Relaxed structures from a DFT study of S substituting for Co at the coincidence interface of B20 CoSi(001) with Ru(0001)

They can include metastable forms and reference structures, such as a clean host or a free molecule. Learned potentials proposed many of the starting structures, and made any amorphous part.

A periodic cell (Co59Ru60SSi60), relaxed in r2SCAN with the first 35 atoms held:
180
Lattice="8.7644 4.3822 0 -4.3822 8.7644 0 -0.4454 -0.5317 22.0139" pbc="T T T"
Ru 6.152 5.039 18.235
Ru -1.704 7.624 18.247
Ru 2.967 8.652 18.239
Ru 4.85 10.353 18.237
Ru 2.068 1.656 18.336
Ru 1.381 4.234 18.259
Ru 0.808 6.862 18.334
Ru 5.459 7.745 18.303
Ru 2.334 11.246 18.254
Ru 4.05 3.344 18.369
Ru -1.215 5.095 18.37
Ru 0.221 9.456 18.442
Ru -0.606 2.473 18.492
Ru -0.081 -0.174 18.567
Ru 3.491 5.972 18.563
Si 1.518 5.778 20.31
Si -2.846 5.906 20.283
Si 5.727 5.969 20.322
Co 2.265 7.986 20.345
Si 1.44 10.272 20.301
Co 2.367 3.61 20.377
Co -2.054 3.701 20.404
Co 6.685 3.731 20.366
Co -2.191 8.228 20.38
Si 1.256 1.531 20.461
Si 0.102 3.701 20.8
Si 4.454 8.05 20.829
Si 0.047 8.065 20.764
Si 4.497 3.641 21.019
Co -0.761 5.935 21.112
Si -4.341 8.024 21.062
Co 3.595 10.253 21.07
Co -0.853 1.538 21.203
Co 3.602 5.895 21.247
Co -0.76 10.262 21.161
Co 1.842 5.45 0.415
Co -2.55 5.51 0.394
Co 6.215 5.496 0.445
Co 1.848 9.847 0.389
Co 1.823 1.119 0.492
Si 2.735 3.325 0.506
Si -1.676 3.371 0.498
Si -1.653 7.743 0.454
Si 2.709 7.709 0.491
Si 2.729 12.099 0.466
Si -0.285 5.539 1.226
Si 4.096 9.913 1.225
Si -0.309 1.169 1.285
Co 4.986 3.282 1.34
Si 4.104 5.532 1.304
Co -3.804 7.674 1.327
Co 0.59 7.671 1.334
Si -0.271 9.902 1.251
Co 0.593 3.301 1.364
Co 4.978 7.688 1.361
Co -1.585 4.244 2.606
Co 2.8 4.225 2.623
Co 7.175 4.221 2.606
Si -2.454 6.378 2.629
Si 1.92 6.365 2.649
Co -1.58 8.608 2.605
Co 2.793 8.614 2.598
Si 1.928 10.745 2.64
Si 1.928 1.995 2.672
Si 6.304 6.376 2.664
Co -0.315 2.049 3.52
Co 4.079 2.046 3.515
Si 0.564 4.194 3.473
Si 4.952 4.184 3.477
Co -0.311 6.424 3.501
Co 4.068 6.422 3.523
Si -3.814 8.576 3.458
Si 0.568 8.573 3.459
Si 4.94 8.578 3.465
Co 4.07 10.813 3.5
Co 1.909 1.139 4.794
Si -1.609 3.38 4.837
Co -2.479 5.519 4.772
Co 1.908 5.514 4.797
Co 6.284 5.519 4.797
Si -1.597 7.763 4.824
Si 2.774 7.759 4.834
Co 1.901 9.907 4.79
Si 2.772 12.139 4.836
Si 2.782 3.378 4.859
Si -0.224 5.577 5.634
Si 4.154 9.965 5.635
Si -0.219 1.208 5.651
Co 0.648 3.33 5.716
Co 5.019 3.337 5.726
Si 4.154 5.572 5.67
Co -3.734 7.728 5.681
Co 0.651 7.71 5.686
Co 5.018 7.71 5.699
Si -0.219 9.969 5.652
Co 2.87 8.646 6.95
Co -1.497 8.661 6.95
Co -1.508 4.261 6.955
Co 2.876 4.255 7
Co 7.239 4.291 6.953
Si -2.396 6.415 6.986
Si 6.376 6.434 7.036
Si 1.976 10.798 7.048
Si 2.015 2.043 7.067
Si 1.992 6.41 7.057
Si 0.64 4.247 7.828
Co -0.266 6.466 7.829
Si -3.666 8.642 7.777
Si 0.627 8.579 7.801
Si 4.995 8.591 7.821
Co 4.132 10.832 7.849
Co -0.214 2.084 7.902
Si 4.992 4.211 7.902
Co 4.12 6.465 7.896
Co 4.131 2.105 7.972
Si 7.481 3.689 9.098
Co -2.403 5.521 9.063
Co 1.993 9.807 9.098
Co 2.047 1.124 9.226
Co 1.992 5.506 9.173
Co 6.327 5.573 9.155
Si -1.515 3.402 9.28
Si -1.495 7.725 9.416
Si 2.885 3.308 9.523
Si 2.919 7.766 9.463
Si -0.337 5.581 9.949
Co 0.739 7.634 9.922
Co -3.628 7.74 9.902
Co 0.648 3.508 10.021
Si 4.167 5.581 10.022
Co 5.148 7.718 9.985
Si -0.156 9.716 10.013
Si 4.317 9.941 10.008
Si -0.05 1.26 10.104
S 2.031 11.341 10.587
Ru 2.911 4.38 11.698
Ru -2.331 6.221 11.815
Ru -1.743 3.558 11.894
Ru 1.722 9.558 11.935
Ru 3.436 1.814 12.031
Ru 2.341 7.038 11.958
Ru -2.932 8.818 12.033
Ru 3.855 11.463 11.985
Ru 0.392 5.275 12.089
Ru 7.551 5.332 12.093
Ru 5.043 6.2 12.101
Ru -0.314 7.927 12.086
Ru 4.398 8.782 12.101
Ru 0.898 2.605 12.177
Ru 5.452 3.663 12.19
Ru -0.059 -0.193 14.127
Ru -0.679 2.436 14.133
Ru -1.248 5.035 14.065
Ru 3.422 5.917 14.134
Ru 0.823 6.811 14.127
Ru -1.861 7.66 14.11
Ru 2.832 8.531 14.085
Ru 0.207 9.456 14.082
Ru 4.904 10.333 14.086
Ru 2.258 11.168 14.143
Ru 1.994 1.519 14.244
Ru 3.938 3.313 14.155
Ru 1.436 4.152 14.192
Ru 6.067 5.07 14.243
Ru 5.531 7.686 14.171
Ru 5.568 3.565 16.224
Ru 0.302 5.366 16.21
Ru -2.282 6.191 16.197
Ru -0.249 7.991 16.18
Ru 4.429 8.856 16.176
Ru 1.778 9.693 16.212
Ru 3.836 11.522 16.19
Ru 3.589 1.836 16.266
Ru 0.886 2.708 16.278
Ru -1.697 3.59 16.271
Ru 2.987 4.494 16.28
Ru 7.719 5.36 16.29
Ru 4.967 6.24 16.257
Ru 2.392 7.089 16.268
Ru -2.879 8.807 16.288

A periodic cell (Co59Ru60SSi60), relaxed in r2SCAN with the first 35 atoms held:
180
Lattice="8.7644 4.3822 0 -4.3822 8.7644 0 -0.4454 -0.5317 22.0139" pbc="T T T"
Ru 6.152 5.039 18.235
Ru -1.704 7.624 18.247
Ru 2.967 8.652 18.239
Ru 4.85 10.353 18.237
Ru 2.068 1.656 18.336
Ru 1.381 4.234 18.259
Ru 0.808 6.862 18.334
Ru 5.459 7.745 18.303
Ru 2.334 11.246 18.254
Ru 4.05 3.344 18.369
Ru -1.215 5.095 18.37
Ru 0.221 9.456 18.442
Ru -0.606 2.473 18.492
Ru -0.081 -0.174 18.567
Ru 3.491 5.972 18.563
Si 1.518 5.778 20.31
Si -2.846 5.906 20.283
Si 5.727 5.969 20.322
Co 2.265 7.986 20.345
Si 1.44 10.272 20.301
Co 2.367 3.61 20.377
Co -2.054 3.701 20.404
Co 6.685 3.731 20.366
Co -2.191 8.228 20.38
Si 1.256 1.531 20.461
Si 0.102 3.701 20.8
Si 4.454 8.05 20.829
Si 0.047 8.065 20.764
Si 4.497 3.641 21.019
Co -0.761 5.935 21.112
Si -4.341 8.024 21.062
Co 3.595 10.253 21.07
Co -0.853 1.538 21.203
Co 3.602 5.895 21.247
Co -0.76 10.262 21.161
Co 1.799 5.448 0.415
Co -2.594 5.505 0.396
Co 6.176 5.497 0.449
Co 1.802 9.843 0.393
Co 1.776 1.117 0.495
Si 2.69 3.317 0.504
Si -1.699 7.733 0.454
Si 2.661 7.699 0.485
Si 7.043 7.745 0.497
Si 2.686 12.091 0.464
Si -0.343 5.531 1.23
Si 4.04 9.905 1.228
Si -0.365 1.162 1.29
Co 4.932 3.279 1.336
Si 4.049 5.525 1.305
Co -3.861 7.669 1.325
Co 0.531 7.667 1.33
Si -0.33 9.895 1.254
Co 0.534 3.3 1.359
Co 4.922 7.684 1.361
Co -1.679 4.242 2.611
Co 2.711 4.223 2.617
Co 7.087 4.218 2.605
Si -2.547 6.367 2.637
Si 1.833 6.358 2.65
Co -1.676 8.603 2.605
Co 2.707 8.608 2.594
Si 1.843 10.737 2.644
Si 1.835 1.988 2.676
Si 6.218 6.369 2.674
Co -0.416 2.044 3.533
Co 3.978 2.04 3.515
Si 0.459 4.187 3.469
Si 4.854 4.176 3.475
Co -0.415 6.419 3.509
Co 3.973 6.418 3.526
Si -3.921 8.565 3.46
Si 0.466 8.564 3.453
Si 4.84 8.569 3.471
Co 3.971 10.808 3.507
Co 1.765 1.129 4.798
Si 2.654 3.371 4.848
Co -2.62 5.516 4.796
Co 1.78 5.509 4.793
Co 6.158 5.512 4.809
Si -1.745 7.747 4.821
Si 2.654 7.749 4.827
Co 1.779 9.897 4.788
Si 2.645 12.138 4.848
Si -1.744 3.368 4.852
Si -0.377 5.561 5.636
Si -0.364 9.957 5.643
Si -0.376 1.193 5.673
Co 0.498 3.339 5.703
Co 4.88 3.333 5.717
Si 4.023 5.559 5.666
Co -3.899 7.718 5.705
Co 0.512 7.704 5.668
Co 4.889 7.701 5.722
Si 4.008 9.959 5.651
Co 2.712 8.639 6.949
Co -1.715 8.654 6.936
Si 1.822 2.046 7.025
Co -1.716 4.261 6.983
Co 2.715 4.253 6.992
Co 7.066 4.264 6.994
Si -2.605 6.405 7.027
Si 1.835 6.393 7.031
Si 1.828 10.804 7.027
Si 6.192 6.377 7.104
Si 0.487 8.593 7.744
Si 0.455 4.259 7.812
Co -0.439 6.44 7.805
Si -3.982 8.634 7.845
Si 4.815 8.601 7.844
Co 3.938 2.045 7.89
Co -0.426 2.108 7.901
Si 4.856 4.185 7.908
Co 3.98 6.418 7.889
Co 3.911 10.895 7.95
Co 1.767 1.157 9.138
Si -1.571 7.916 9.085
Co 1.764 9.866 9.091
Co 1.808 5.534 9.163
Co -2.687 5.585 9.168
Si -1.753 3.409 9.288
Co 6.215 5.443 9.327
Si 2.665 7.719 9.29
Si 2.616 3.381 9.391
Si 2.613 12.047 9.678
Co 0.528 7.673 9.895
Co 4.765 3.212 10.014
Co 0.446 3.552 9.989
Si -0.512 5.617 9.967
Si 3.993 5.568 10.039
Co 4.889 7.714 9.993
Si -0.32 9.784 10.03
Si -0.253 1.435 10.082
Si 3.785 9.77 10.058
S -3.222 7.229 10.467
Ru -1.674 3.547 11.828
Ru 2.991 4.378 11.804
Ru 3.755 11.504 11.832
Ru 2.398 7.087 11.865
Ru 1.821 9.689 11.884
Ru -2.136 6.121 12.012
Ru -2.821 8.887 12.008
Ru 3.519 1.856 12.107
Ru 0.963 2.643 12.148
Ru 5.644 3.626 12.14
Ru 0.449 5.303 12.061
Ru 7.584 5.299 12.084
Ru 5.109 6.208 12.084
Ru -0.228 7.988 12.109
Ru 4.483 8.817 12.14
Ru -0.625 2.43 14.12
Ru 4.057 3.347 14.144
Ru -1.145 4.992 14.14
Ru 3.464 5.936 14.097
Ru 0.879 6.819 14.112
Ru -1.797 7.669 14.132
Ru 2.868 8.543 14.056
Ru -4.381 8.563 14.123
Ru 0.274 9.474 14.104
Ru 4.95 10.354 14.137
Ru 2.345 11.166 14.09
Ru 2.042 1.528 14.226
Ru 1.485 4.171 14.176
Ru 5.585 7.672 14.172
Ru 6.125 5.072 14.25
Ru 5.61 3.558 16.218
Ru 0.349 5.372 16.221
Ru -2.245 6.186 16.211
Ru -0.205 7.994 16.185
Ru 4.451 8.849 16.165
Ru 1.819 9.705 16.207
Ru 3.852 11.53 16.192
Ru 3.616 1.849 16.251
Ru 0.916 2.709 16.275
Ru -1.672 3.574 16.288
Ru 3.014 4.501 16.274
Ru 7.749 5.356 16.281
Ru 4.986 6.241 16.255
Ru 2.419 7.095 16.255
Ru -2.851 8.82 16.289

A slab (Co59Ru60SSi60, net moment 5.3 μB), relaxed in r2SCAN with the first 35 atoms held:
180
Lattice="8.7644 4.3822 0 -4.3822 8.7644 0 0 0 33.05" pbc="T T F"
Ru 1.381 4.234 12.715
Ru 6.152 5.039 12.69
Ru -1.704 7.624 12.703
Ru 2.967 8.652 12.695
Ru 4.85 10.353 12.693
Ru 2.334 11.246 12.71
Ru 2.068 1.656 12.791
Ru 4.05 3.344 12.825
Ru -1.215 5.095 12.826
Ru 0.808 6.862 12.789
Ru 5.459 7.745 12.759
Ru -0.606 2.473 12.948
Ru 0.221 9.456 12.897
Ru 3.491 5.972 13.019
Ru 4.301 12.973 13.023
Si -2.846 5.906 14.739
Co 2.367 3.61 14.833
Co 6.685 3.731 14.821
Si 1.518 5.778 14.766
Si 5.727 5.969 14.778
Co 2.265 7.986 14.801
Co -2.191 8.228 14.836
Si 1.44 10.272 14.757
Si 1.256 1.531 14.917
Co 6.71 8.083 14.86
Si 0.047 8.065 15.22
Si 0.102 3.701 15.255
Si 4.454 8.05 15.285
Si 4.497 3.641 15.475
Co 3.595 10.253 15.525
Si 4.423 12.406 15.517
Co -0.761 5.935 15.567
Co -0.76 10.262 15.617
Co 3.602 5.895 15.703
Co 7.911 5.92 15.659
S 0.847 6.838 4.884
Ru 2.514 7.114 6.442
Ru 3.558 1.846 6.516
Ru 0.926 2.732 6.541
Ru -1.672 3.591 6.514
Ru 5.601 3.62 6.531
Ru 3.029 4.446 6.533
Ru 0.33 5.256 6.466
Ru 7.657 5.346 6.522
Ru -2.317 6.231 6.521
Ru 5.005 6.235 6.521
Ru -0.301 8.065 6.45
Ru 4.447 8.849 6.513
Ru -2.834 8.863 6.521
Ru 1.84 9.789 6.513
Ru 3.879 11.496 6.499
Ru 2.884 8.575 8.541
Ru 0.262 9.478 8.54
Ru 4.929 10.361 8.546
Ru 2.023 1.573 8.594
Ru -0.618 2.45 8.57
Ru 4.053 3.335 8.567
Ru 1.441 4.211 8.578
Ru -1.196 5.071 8.554
Ru 6.12 5.086 8.577
Ru 3.467 5.96 8.578
Ru 0.858 6.832 8.583
Ru -1.781 7.712 8.557
Ru 5.536 7.706 8.559
Ru 2.319 11.223 8.557
Ru 4.367 12.988 8.561
Ru -0.212 8.009 10.643
Ru 4.451 8.86 10.614
Ru 3.603 1.861 10.687
Ru 0.914 2.724 10.71
Ru -1.681 3.595 10.713
Ru 5.6 3.592 10.652
Ru 3.012 4.505 10.748
Ru 0.328 5.381 10.67
Ru 7.725 5.376 10.718
Ru -2.264 6.21 10.67
Ru 5.006 6.245 10.686
Ru 2.412 7.102 10.72
Ru -2.849 8.847 10.715
Ru 1.803 9.728 10.674
Ru 3.862 11.547 10.656
Co 1.347 4.911 16.892
Co 5.728 4.955 16.925
Si -2.145 7.192 16.928
Co 1.352 9.298 16.872
Co 5.714 9.343 16.877
Si 2.245 11.55 16.94
Si 2.249 2.777 16.979
Si 2.219 7.156 16.967
Si 6.598 7.202 16.971
Co -3.051 9.343 16.971
Si -0.787 4.981 17.713
Si -0.775 9.349 17.739
Si 3.592 9.356 17.72
Co 0.101 2.741 17.844
Co 4.497 2.719 17.818
Si 3.605 4.975 17.787
Si 7.959 4.99 17.771
Co 0.093 7.104 17.823
Co 4.485 7.124 17.849
Co 4.468 11.488 17.805
Co 2.275 3.665 19.101
Co 6.655 3.657 19.089
Co -2.097 8.037 19.09
Co 2.27 8.047 19.085
Co 6.657 8.064 19.088
Si 1.407 10.175 19.141
Si 5.787 10.19 19.133
Si 1.406 1.422 19.166
Si 1.4 5.797 19.15
Si 5.786 5.806 19.162
Si 0.03 3.619 19.968
Si 4.422 3.608 19.964
Co -0.841 5.852 20.007
Co 3.54 5.852 20.021
Co 7.92 5.852 20.02
Si 0.037 7.993 19.963
Si 4.411 8.002 19.967
Co -0.831 10.234 20.017
Co 3.543 10.234 20.005
Si 4.42 12.372 19.953
Si 2.223 2.792 21.339
Co 1.348 4.939 21.303
Co 5.733 4.927 21.301
Si -2.154 7.169 21.335
Si 2.219 7.174 21.346
Si 6.607 7.175 21.346
Co -3.026 9.305 21.289
Co 1.357 9.316 21.295
Co 5.741 9.316 21.288
Si 2.23 11.554 21.338
Si 7.982 4.974 22.147
Si -0.78 9.361 22.148
Si 3.596 9.362 22.147
Co 0.08 2.744 22.2
Co 4.469 2.748 22.221
Si -0.788 4.986 22.156
Si 3.594 4.994 22.156
Co 0.079 7.128 22.218
Co 4.465 7.135 22.208
Co 4.47 11.503 22.205
Si 1.397 1.426 23.54
Co 2.288 3.675 23.474
Co 6.673 3.671 23.487
Co -2.098 8.05 23.482
Co 2.285 8.054 23.489
Co 6.672 8.051 23.496
Si 1.408 10.195 23.549
Si 5.778 10.175 23.544
Si 1.383 5.822 23.58
Si 5.78 5.818 23.553
Si 0.049 3.592 24.338
Si 4.411 3.626 24.358
Co 3.531 5.842 24.384
Co 7.927 5.814 24.373
Co -0.85 5.868 24.423
Si 0.018 7.981 24.401
Si 4.41 7.99 24.377
Co 3.543 10.213 24.383
Co -0.863 10.251 24.355
Si 4.416 12.365 24.36
Co 1.344 9.27 25.642
Co 1.365 4.914 25.673
Co 5.765 4.914 25.65
Co -2.958 9.263 25.665
Co 5.768 9.294 25.681
Si -2.172 7.132 25.783
Si 2.176 7.129 25.887
Si 6.619 7.098 25.907
Si 2.273 11.526 25.908
Si 2.278 2.769 25.959
Co 0.08 2.657 26.436
Co 4.484 2.748 26.488
Si -0.796 4.745 26.454
Si 3.6 4.91 26.533
Si 7.999 4.894 26.534
Co 4.405 7.088 26.512
Si 3.584 9.292 26.543
Si -0.744 9.413 26.537
Co 4.447 11.456 26.495

A slab (Co59Ru60SSi60, net moment 1.8 μB), relaxed in r2SCAN with the first 35 atoms held:
180
Lattice="8.7644 4.3822 0 -4.3822 8.7644 0 0 0 33.05" pbc="T T F"
Ru 1.381 4.234 12.715
Ru 6.152 5.039 12.69
Ru -1.704 7.624 12.703
Ru 2.967 8.652 12.695
Ru 4.85 10.353 12.693
Ru 2.334 11.246 12.71
Ru 2.068 1.656 12.791
Ru 4.05 3.344 12.825
Ru -1.215 5.095 12.826
Ru 0.808 6.862 12.789
Ru 5.459 7.745 12.759
Ru -0.606 2.473 12.948
Ru 0.221 9.456 12.897
Ru 3.491 5.972 13.019
Ru 4.301 12.973 13.023
Si -2.846 5.906 14.739
Co 2.367 3.61 14.833
Co 6.685 3.731 14.821
Si 1.518 5.778 14.766
Si 5.727 5.969 14.778
Co 2.265 7.986 14.801
Co -2.191 8.228 14.836
Si 1.44 10.272 14.757
Si 1.256 1.531 14.917
Co 6.71 8.083 14.86
Si 0.047 8.065 15.22
Si 0.102 3.701 15.255
Si 4.454 8.05 15.285
Si 4.497 3.641 15.475
Co 3.595 10.253 15.525
Si 4.423 12.406 15.517
Co -0.761 5.935 15.567
Co -0.76 10.262 15.617
Co 3.602 5.895 15.703
Co 7.911 5.92 15.659
Ru 3.559 1.848 6.515
Ru 0.938 2.722 6.538
Ru -1.685 3.59 6.514
Ru 5.607 3.609 6.527
Ru 2.986 4.474 6.525
Ru 0.352 5.345 6.526
Ru 7.66 5.352 6.518
Ru -2.261 6.231 6.516
Ru 5.024 6.222 6.523
Ru 2.401 7.101 6.514
Ru -0.224 7.974 6.512
Ru -2.86 8.87 6.523
Ru 4.44 8.851 6.514
Ru 1.824 9.736 6.506
Ru 3.861 11.489 6.497
Ru 0.264 9.476 8.542
Ru 4.935 10.357 8.539
Ru 2.021 1.57 8.588
Ru -0.616 2.453 8.569
Ru 4.048 3.336 8.559
Ru 1.441 4.206 8.585
Ru -1.198 5.064 8.564
Ru 6.119 5.086 8.575
Ru 3.47 5.956 8.578
Ru 0.857 6.834 8.563
Ru -1.781 7.71 8.556
Ru 5.536 7.702 8.555
Ru 2.885 8.577 8.551
Ru 2.316 11.214 8.555
Ru 4.366 12.985 8.56
Ru 5.598 3.591 10.648
Ru -0.217 8.007 10.644
Ru 4.456 8.858 10.617
Ru 3.862 11.544 10.65
Ru 3.6 1.861 10.687
Ru 0.913 2.722 10.715
Ru -1.683 3.592 10.719
Ru 3.012 4.502 10.732
Ru 0.328 5.379 10.673
Ru 7.723 5.372 10.716
Ru -2.267 6.214 10.656
Ru 5.006 6.242 10.69
Ru 2.413 7.102 10.719
Ru -2.85 8.847 10.721
Ru 1.802 9.728 10.663
Co 1.346 4.911 16.892
Co 5.728 4.955 16.925
Si -2.145 7.192 16.929
Co 1.35 9.299 16.873
Co 5.714 9.343 16.878
Si 2.245 11.551 16.941
Si 2.248 2.777 16.979
Si 2.218 7.156 16.965
Si 6.598 7.202 16.971
Co -3.052 9.343 16.971
Si -0.788 4.981 17.714
Si -0.777 9.349 17.74
Si 3.592 9.357 17.719
Co 0.101 2.741 17.845
Co 4.496 2.719 17.817
Si 3.604 4.975 17.787
Si 7.959 4.99 17.772
Co 0.094 7.104 17.823
Co 4.485 7.122 17.849
Co 4.468 11.489 17.806
Co 2.276 3.665 19.102
Co 6.654 3.658 19.089
Si 1.4 5.796 19.149
Co -2.097 8.038 19.091
Co 2.27 8.047 19.081
Co 6.656 8.062 19.089
Si 1.407 10.176 19.139
Si 5.788 10.19 19.135
Si 1.405 1.422 19.168
Si 5.785 5.806 19.164
Si 0.029 3.617 19.971
Si 4.421 3.608 19.965
Co -0.841 5.852 20.01
Co 3.541 5.853 20.025
Co 7.921 5.855 20.022
Si 0.035 7.993 19.962
Si 4.41 8.002 19.964
Co -0.837 10.235 20.018
Co 3.546 10.236 20.004
Si 4.421 12.376 19.953
Co 1.354 4.934 21.299
Co 5.724 4.935 21.305
Si -2.148 7.173 21.339
Si 2.218 7.173 21.335
Si 6.604 7.173 21.348
Co -3.031 9.307 21.298
Co 1.354 9.316 21.285
Co 5.737 9.308 21.292
Si 2.227 11.559 21.332
Si 2.223 2.791 21.35
Si -0.78 9.358 22.149
Si 3.601 9.376 22.143
Co 0.08 2.749 22.217
Co 4.464 2.742 22.21
Si -0.784 4.982 22.154
Si 3.588 4.986 22.168
Si 7.976 4.99 22.153
Co 0.089 7.119 22.221
Co 4.46 7.127 22.229
Co 4.476 11.524 22.202
Co 2.3 3.668 23.502
Co 6.657 3.682 23.468
Co -2.087 8.061 23.488
Co 2.295 8.06 23.467
Co 6.666 8.061 23.487
Si 1.401 10.191 23.538
Si 5.787 10.206 23.541
Si 1.399 1.437 23.561
Si 1.397 5.8 23.568
Si 5.761 5.819 23.581
Si 4.432 3.589 24.347
Co 3.533 10.261 24.342
Si 4.409 12.398 24.347
Si 0.022 3.601 24.382
Co -0.852 5.837 24.396
Co 7.908 5.839 24.383
Co 3.517 5.899 24.448
Si 0.04 7.971 24.388
Si 4.407 7.998 24.39
Co -0.846 10.202 24.378
Co 5.72 9.281 25.631
Co 1.37 4.873 25.681
Co 5.737 4.924 25.668
Co -2.987 9.28 25.66
Co 1.41 9.285 25.662
Si 2.247 2.715 25.932
Si 6.54 7.114 25.908
Si 2.356 7.247 25.867
Si 2.28 11.555 25.929
Si -2.076 7.143 25.955
Co 0.014 2.695 26.512
Co 4.463 2.675 26.487
Si 3.604 4.794 26.498
Si -0.865 4.871 26.534
Si 7.98 4.917 26.543
Co 0.121 7.022 26.546
Si 3.626 9.431 26.523
Co 4.489 11.519 26.46
Si -0.74 9.274 26.559
S 2.112 5.983 27.713

A slab (Co59Ru60SSi60, net moment 5.8 μB), relaxed in r2SCAN with the first 35 atoms held:
180
Lattice="8.7644 4.3822 0 -4.3822 8.7644 0 0 0 33.05" pbc="T T F"
Ru 1.381 4.234 12.715
Ru 6.152 5.039 12.69
Ru -1.704 7.624 12.703
Ru 2.967 8.652 12.695
Ru 4.85 10.353 12.693
Ru 2.334 11.246 12.71
Ru 2.068 1.656 12.791
Ru 4.05 3.344 12.825
Ru -1.215 5.095 12.826
Ru 0.808 6.862 12.789
Ru 5.459 7.745 12.759
Ru -0.606 2.473 12.948
Ru 0.221 9.456 12.897
Ru 3.491 5.972 13.019
Ru 4.301 12.973 13.023
Si -2.846 5.906 14.739
Co 2.367 3.61 14.833
Co 6.685 3.731 14.821
Si 1.518 5.778 14.766
Si 5.727 5.969 14.778
Co 2.265 7.986 14.801
Co -2.191 8.228 14.836
Si 1.44 10.272 14.757
Si 1.256 1.531 14.917
Co 6.71 8.083 14.86
Si 0.047 8.065 15.22
Si 0.102 3.701 15.255
Si 4.454 8.05 15.285
Si 4.497 3.641 15.475
Co 3.595 10.253 15.525
Si 4.423 12.406 15.517
Co -0.761 5.935 15.567
Co -0.76 10.262 15.617
Co 3.602 5.895 15.703
Co 7.911 5.92 15.659
Ru 3.559 1.847 6.515
Ru 0.937 2.721 6.538
Ru -1.686 3.589 6.514
Ru 5.607 3.608 6.527
Ru 2.986 4.474 6.525
Ru 0.351 5.344 6.526
Ru 7.659 5.351 6.518
Ru -2.262 6.23 6.516
Ru 5.023 6.221 6.523
Ru 2.4 7.1 6.514
Ru -0.225 7.973 6.512
Ru 4.439 8.85 6.513
Ru -2.86 8.868 6.523
Ru 1.823 9.735 6.506
Ru 3.861 11.488 6.497
Ru 0.264 9.475 8.542
Ru 4.935 10.356 8.539
Ru 2.02 1.569 8.588
Ru -0.617 2.452 8.569
Ru 4.047 3.335 8.559
Ru 1.44 4.205 8.585
Ru -1.199 5.063 8.564
Ru 6.119 5.085 8.575
Ru 3.47 5.955 8.578
Ru 0.857 6.833 8.563
Ru -1.782 7.709 8.556
Ru 5.535 7.701 8.555
Ru 2.884 8.576 8.551
Ru 2.315 11.213 8.554
Ru 4.366 12.984 8.56
Ru 5.597 3.591 10.648
Ru -0.217 8.007 10.644
Ru 4.456 8.858 10.617
Ru 3.861 11.543 10.65
Ru 3.599 1.86 10.687
Ru 0.913 2.721 10.715
Ru -1.683 3.591 10.719
Ru 3.012 4.502 10.731
Ru 0.328 5.379 10.673
Ru 7.723 5.372 10.716
Ru -2.267 6.214 10.656
Ru 5.006 6.242 10.69
Ru 2.412 7.102 10.719
Ru -2.851 8.846 10.721
Ru 1.802 9.727 10.663
Co 1.346 4.912 16.892
Co 5.727 4.955 16.926
Si -2.146 7.192 16.929
Co 1.349 9.299 16.873
Co 5.713 9.343 16.878
Si 2.245 11.551 16.94
Si 2.247 2.777 16.978
Si 2.218 7.157 16.966
Si 6.598 7.202 16.971
Co -3.053 9.343 16.971
Si -0.789 4.982 17.713
Si -0.778 9.35 17.74
Si 3.591 9.357 17.72
Co 0.1 2.742 17.845
Co 4.496 2.72 17.817
Si 3.603 4.977 17.788
Si 7.958 4.991 17.771
Co 0.093 7.105 17.823
Co 4.485 7.125 17.849
Co 4.467 11.489 17.805
Co 2.273 3.667 19.101
Co 6.652 3.659 19.089
Co -2.099 8.039 19.09
Co 2.268 8.049 19.084
Co 6.654 8.065 19.089
Si 1.406 10.177 19.141
Si 5.785 10.191 19.134
Si 1.405 1.424 19.166
Si 1.399 5.798 19.152
Si 5.784 5.807 19.164
Si 0.028 3.62 19.969
Si 4.419 3.612 19.963
Co -0.841 5.853 20.009
Co 3.539 5.856 20.025
Co 7.917 5.854 20.022
Si 0.035 7.995 19.962
Si 4.408 8.004 19.967
Co -0.833 10.238 20.019
Co 3.542 10.235 20.004
Si 4.418 12.374 19.953
Si 2.22 2.795 21.338
Co 1.345 4.942 21.307
Co 5.724 4.926 21.306
Si -2.157 7.171 21.335
Si 2.217 7.178 21.346
Si 6.605 7.177 21.348
Co -3.031 9.308 21.288
Co 1.352 9.32 21.293
Co 5.735 9.314 21.29
Si 2.229 11.556 21.336
Si 7.981 4.98 22.149
Si -0.782 9.362 22.146
Si 3.593 9.368 22.148
Co 0.078 2.747 22.205
Co 4.469 2.755 22.229
Si -0.791 4.987 22.156
Si 3.589 5.007 22.168
Co 0.078 7.132 22.217
Co 4.465 7.14 22.22
Co 4.467 11.508 22.205
Si 1.393 1.429 23.543
Co 2.293 3.682 23.475
Co 6.67 3.681 23.482
Co -2.104 8.059 23.474
Co 2.285 8.064 23.479
Co 6.664 8.057 23.5
Si 5.769 10.176 23.547
Si 1.385 5.837 23.588
Si 5.774 5.826 23.56
Si 1.407 10.193 23.552
Si 0.034 3.599 24.344
Co -0.86 10.255 24.349
Si 4.412 3.636 24.362
Co 7.922 5.826 24.378
Co -0.86 5.86 24.411
Co 3.506 5.87 24.413
Si 0.021 7.968 24.408
Si 4.405 8 24.391
Co 3.539 10.221 24.385
Si 4.412 12.374 24.361
Co 1.405 4.848 25.649
Co 5.778 4.918 25.643
Co 1.343 9.27 25.645
Co -2.958 9.265 25.667
Co 5.776 9.299 25.697
Si -2.164 7.138 25.773
Si 2.294 2.74 25.949
Si 2.281 11.53 25.913
Si 6.619 7.106 25.953
Si 2.135 7.159 26.115
Co 0.069 2.67 26.464
Co 4.496 2.748 26.498
Si -0.769 4.834 26.48
Si 3.652 4.9 26.529
Si 8.004 4.901 26.547
Co 4.386 7.096 26.524
Si 3.582 9.311 26.549
Si -0.74 9.417 26.538
Co 4.455 11.464 26.498
S 0.867 5.912 27.619
